Relaxed crystal structures

Ba4CoNbO8 (Cmmm), relaxed in r2SCAN+U:
{"group": "Cmmm", "cell": {"a": 5.812, "b": 13.148, "c": 5.799}, "sites": [["Ba", "4i", 0, 0.3558, 0], ["Ba", "4j", 0, 0.1421, 0.5], ["Co", "2a", 0, 0, 0], ["Nb", "2c", 0.5, 0, 0.5], ["O", "4i", 0, 0.1467, 0], ["O", "4j", 0, 0.346, 0.5], ["O", "8o", 0.2589, 0, 0.2577]]}

BaCo4O8 (R-3), relaxed in r2SCAN+U:
{"group": "R-3", "cell": {"a": 4.886, "c": 22.59}, "sites": [["Ba", "3a", 0, 0, 0], ["Co", "6c", 0, 0, 0.1678], ["Co", "6c", 0, 0, 0.4297], ["O", "6c", 0, 0, 0.3537], ["O", "18f", 0.3276, 0.3029, 0.119]]}

Ba11Co4O20 (P422), relaxed in r2SCAN+U:
{"group": "P422", "cell": {"a": 7.413, "c": 11.407}, "sites": [["Ba", "1b", 0, 0, 0.5], ["Ba", "1c", 0.5, 0.5, 0], ["Ba", "1d", 0.5, 0.5, 0.5], ["Ba", "8p", 0.6796, 0.1769, 0.753], ["Co", "2e", 0.5, 0, 0], ["Co", "2f", 0.5, 0, 0.5], ["O", "2g", 0, 0, 0.2844], ["O", "2h", 0.5, 0.5, 0.255], ["O", "8p", 0.1463, 0.6144, 0.9013], ["O", "8p", 0.6326, 0.1383, 0.4041]]}

Ba5Co2Nb2O14 (P-3m1), relaxed in r2SCAN+U:
{"group": "P-3m1", "cell": {"a": 5.808, "c": 12.095}, "sites": [["Ba", "1a", 0, 0, 0], ["Ba", "2d", "1/3", "2/3", 0.2168], ["Ba", "2d", "1/3", "2/3", 0.5662], ["Nb", "2c", 0, 0, 0.3177], ["Co", "2d", "1/3", "2/3", 0.8585], ["O", "2d", "1/3", "2/3", 0.0018], ["O", "6i", 0.8362, 0.1638, 0.1937], ["O", "6i", 0.1629, 0.8371, 0.3885]]}

Ba8Co6Nb2O23 (P1), relaxed in r2SCAN+U:
{"group": "P1", "cell": {"a": 5.68, "b": 5.682, "c": 19.143, "alpha": 81.77, "beta": 81.95, "gamma": 60.02}, "sites": [["Ba", "1a", 0, 0, 0], ["Ba", "1a", 0.0664, 0.0715, 0.7835], ["Ba", "1a", 0.2157, 0.2109, 0.3657], ["Ba", "1a", 0.2911, 0.2852, 0.1397], ["Ba", "1a", 0.4356, 0.4493, 0.6459], ["Ba", "1a", 0.5892, 0.5792, 0.2526], ["Ba", "1a", 0.7013, 0.7043, 0.8888], ["Ba", "1a", 0.7935, 0.8329, 0.5095], ["Co", "1a", 0.1192, 0.1347, 0.5919], ["Co", "1a", 0.347, 0.3483, 0.9549], ["Co", "1a", 0.3881, 0.3921, 0.8227], ["Co", "1a", 0.5346, 0.5236, 0.4209], ["Co", "1a", 0.8992, 0.889, 0.3239], ["Co", "1a", 0.943, 0.933, 0.1912], ["Nb", "1a", 0.646, 0.641, 0.0706], ["Nb", "1a", 0.7525, 0.7629, 0.7052], ["O", "1a", 0.0655, 0.0531, 0.2572], ["O", "1a", 0.0668, 0.622, 0.2578], ["O", "1a", 0.071, 0.5819, 0.762], ["O", "1a", 0.195, 0.7078, 0.3894], ["O", "1a", 0.2222, 0.2251, 0.8887], ["O", "1a", 0.2224, 0.6606, 0.8888], ["O", "1a", 0.23, 0.1655, 0.5034], ["O", "1a", 0.2858, 0.7919, 0.1356], ["O", "1a", 0.4487, 0.9475, 0.6418], ["O", "1a", 0.4954, 0.4974, 0.0148], ["O", "1a", 0.4957, 0.9936, 0.015], ["O", "1a", 0.5632, 0.4867, 0.5113], ["O", "1a", 0.5754, 0.5777, 0.7629], ["O", "1a", 0.5776, 0.0768, 0.7623], ["O", "1a", 0.637, 0.0545, 0.2561], ["O", "1a", 0.6578, 0.225, 0.8891], ["O", "1a", 0.7086, 0.7095, 0.381], ["O", "1a", 0.7103, 0.1957, 0.3842], ["O", "1a", 0.7925, 0.2887, 0.1346], ["O", "1a", 0.7953, 0.7917, 0.1353], ["O", "1a", 0.9368, 0.4648, 0.6385], ["O", "1a", 0.9367, 0.9495, 0.6346], ["O", "1a", 0.9927, 0.4978, 0.0146]]}

Ba2Co3O7 (P-421m), relaxed in r2SCAN+U:
{"group": "P-42_1m", "cell": {"a": 8.446, "c": 5.441}, "sites": [["Ba", "4e", 0.336, 0.164, 0.5043], ["Co", "2a", 0, 0, 0], ["Co", "4e", 0.1417, 0.3583, 0.9583], ["O", "2c", 0.5, 0, 0.1627], ["O", "4e", 0.1371, 0.3629, 0.2803], ["O", "8f", 0.0826, 0.1763, 0.8147]]}

Ba2CoO4 (P21/c), relaxed in PBE0:
{"group": "P2_1/n", "cell": {"a": 6.023, "b": 7.601, "c": 10.432, "beta": 93.1}, "sites": [["Ba", "4e", 0.2622, 0.3462, 0.5774], ["Ba", "4e", 0.2721, 0.0008, 0.307], ["Co", "4e", 0.2433, 0.7773, 0.5822], ["O", "4e", 0.2835, 0.0059, 0.5717], ["O", "4e", 0.1809, 0.6821, 0.4263], ["O", "4e", 0.497, 0.673, 0.6375], ["O", "4e", 0.0219, 0.7285, 0.682]]}

Ba3Co3O8 (P21/m), relaxed in r2SCAN+U:
{"group": "P2_1/m", "cell": {"a": 10.161, "b": 5.599, "c": 6.911, "beta": 92}, "sites": [["Ba", "2e", 0.2722, 0.25, 0.9774], ["Ba", "2e", 0.5711, 0.25, 0.3414], ["Ba", "2e", 0.9148, 0.25, 0.7174], ["Co", "2e", 0.8756, 0.25, 0.2286], ["Co", "2e", 0.2719, 0.25, 0.478], ["Co", "2e", 0.5816, 0.25, 0.8382], ["O", "2b", 0.5, 0, 0], ["O", "2e", 0.7558, 0.25, 1.0294], ["O", "2e", 0.0372, 0.25, 0.1453], ["O", "2e", 0.4208, 0.25, 0.6591], ["O", "4f", 0.8449, 0.9899, 0.3734], ["O", "4f", 0.3228, -0.0027, 0.3196]]}

Ba3Ga2GeO8 (P21/m), no spin, relaxed in r2SCAN+U:
{"group": "P2_1/m", "cell": {"a": 10.308, "b": 5.54, "c": 7, "beta": 89.07}, "sites": [["Ba", "2e", 0.2707, 0.25, 0.9952], ["Ba", "2e", 0.5702, 0.25, 0.3306], ["Ba", "2e", 0.9081, 0.25, 0.7123], ["Ge", "2e", 0.8799, 0.25, 0.2373], ["Ga", "2e", 0.2746, 0.25, 0.4932], ["Ga", "2e", 0.5691, 0.25, 0.822], ["O", "2b", 0.5, 0, 0], ["O", "2e", 0.7733, 0.25, 1.0453], ["O", "2e", 0.0428, 0.25, 0.1734], ["O", "2e", 0.4161, 0.25, 0.6608], ["O", "4f", 0.8472, 0.988, 0.3775], ["O", "4f", 0.3288, -0.0013, 0.3175]]}

Ba6Co5NbO17 (R3m), relaxed in r2SCAN+U:
{"group": "R3m", "cell": {"a": 5.691, "c": 42.857}, "sites": [["Ba", "3a", 0, 0, 0], ["Ba", "3a", 0, 0, 0.3973], ["Ba", "3a", 0, 0, 0.78], ["Ba", "3a", 0, 0, 0.5085], ["Ba", "3a", 0, 0, 0.2226], ["Ba", "3a", 0, 0, 0.603], ["Co", "3a", 0, 0, 0.7049], ["Co", "3a", 0, 0, 0.0811], ["Co", "3a", 0, 0, 0.8599], ["Co", "3a", 0, 0, 0.9184], ["Co", "3a", 0, 0, 0.2956], ["Nb", "3a", 0, 0, 0.143], ["O", "3a", 0, 0, 0.6645], ["O", "3a", 0, 0, 0.3358], ["O", "9b", 0.8371, 0.1629, 0.0543], ["O", "9b", 0.1484, 0.8516, 0.1102], ["O", "9b", 0.8319, 0.1681, 0.167], ["O", "9b", 0.5214, 0.4786, 0.2223], ["O", "9b", 0.83, 0.17, 0.279]]}

Ba6Co5NbO17 (P1), relaxed in r2SCAN+U:
{"group": "P1", "cell": {"a": 5.69, "b": 5.701, "c": 14.597, "alpha": 89.63, "beta": 79.12, "gamma": 60.1}, "sites": [["Ba", "1a", 0, 0, 0], ["Ba", "1a", 0.0554, 0.4956, 0.3508], ["Ba", "1a", 0.3029, 0.8674, 0.486], ["Ba", "1a", 0.4302, 0.2925, 0.8205], ["Ba", "1a", 0.501, 0.7728, 0.1895], ["Ba", "1a", 0.8705, 0.5805, 0.6411], ["Co", "1a", 0.2127, 0.4163, 0.1171], ["Co", "1a", 0.5721, 0.2296, 0.5876], ["Co", "1a", 0.6819, 0.1798, 0.4148], ["Co", "1a", 0.72, 0.6477, 0.889], ["Co", "1a", 0.7957, 0.1267, 0.2418], ["Nb", "1a", 0.1467, 0.9366, 0.739], ["O", "1a", 0.0193, 0.7621, 0.1713], ["O", "1a", 0.0221, 0.2506, 0.1631], ["O", "1a", 0.0247, 0.0126, 0.3323], ["O", "1a", 0.2298, 0.4379, 0.997], ["O", "1a", 0.3389, 0.3477, 0.4988], ["O", "1a", 0.3508, 0.0922, 0.6642], ["O", "1a", 0.3538, 0.5901, 0.662], ["O", "1a", 0.4195, 0.8005, 0.8212], ["O", "1a", 0.5425, 0.2495, 0.1537], ["O", "1a", 0.5612, 0.782, 0.0045], ["O", "1a", 0.5892, 0.0124, 0.33], ["O", "1a", 0.5908, 0.4468, 0.3277], ["O", "1a", 0.7736, 0.3487, 0.4997], ["O", "1a", 0.7739, 0.9105, 0.5014], ["O", "1a", 0.8558, 0.0913, 0.6648], ["O", "1a", 0.9254, 0.2897, 0.8332], ["O", "1a", 0.9286, 0.805, 0.8254]]}

Ba6Co5NbO17 (P-42m), relaxed in r2SCAN+U:
{"group": "P-42m", "cell": {"a": 5.719, "c": 12.018}, "sites": [["Ba", "2e", 0.5, 0, 0], ["Ba", "4m", 0, 0.5, 0.3335], ["Co", "1b", 0.5, 0.5, 0.5], ["Co", "2g", 0, 0, 0.1627], ["Co", "2h", 0.5, 0.5, 0.1843], ["Nb", "1c", 0, 0, 0.5], ["O", "1a", 0, 0, 0], ["O", "2g", 0, 0, 0.3304], ["O", "2h", 0.5, 0.5, 0.3428], ["O", "4n", 0.2216, 0.2216, 0.1659], ["O", "4n", 0.2434, 0.2434, 0.5008], ["O", "4n", 0.2857, 0.2857, 0.849]]}
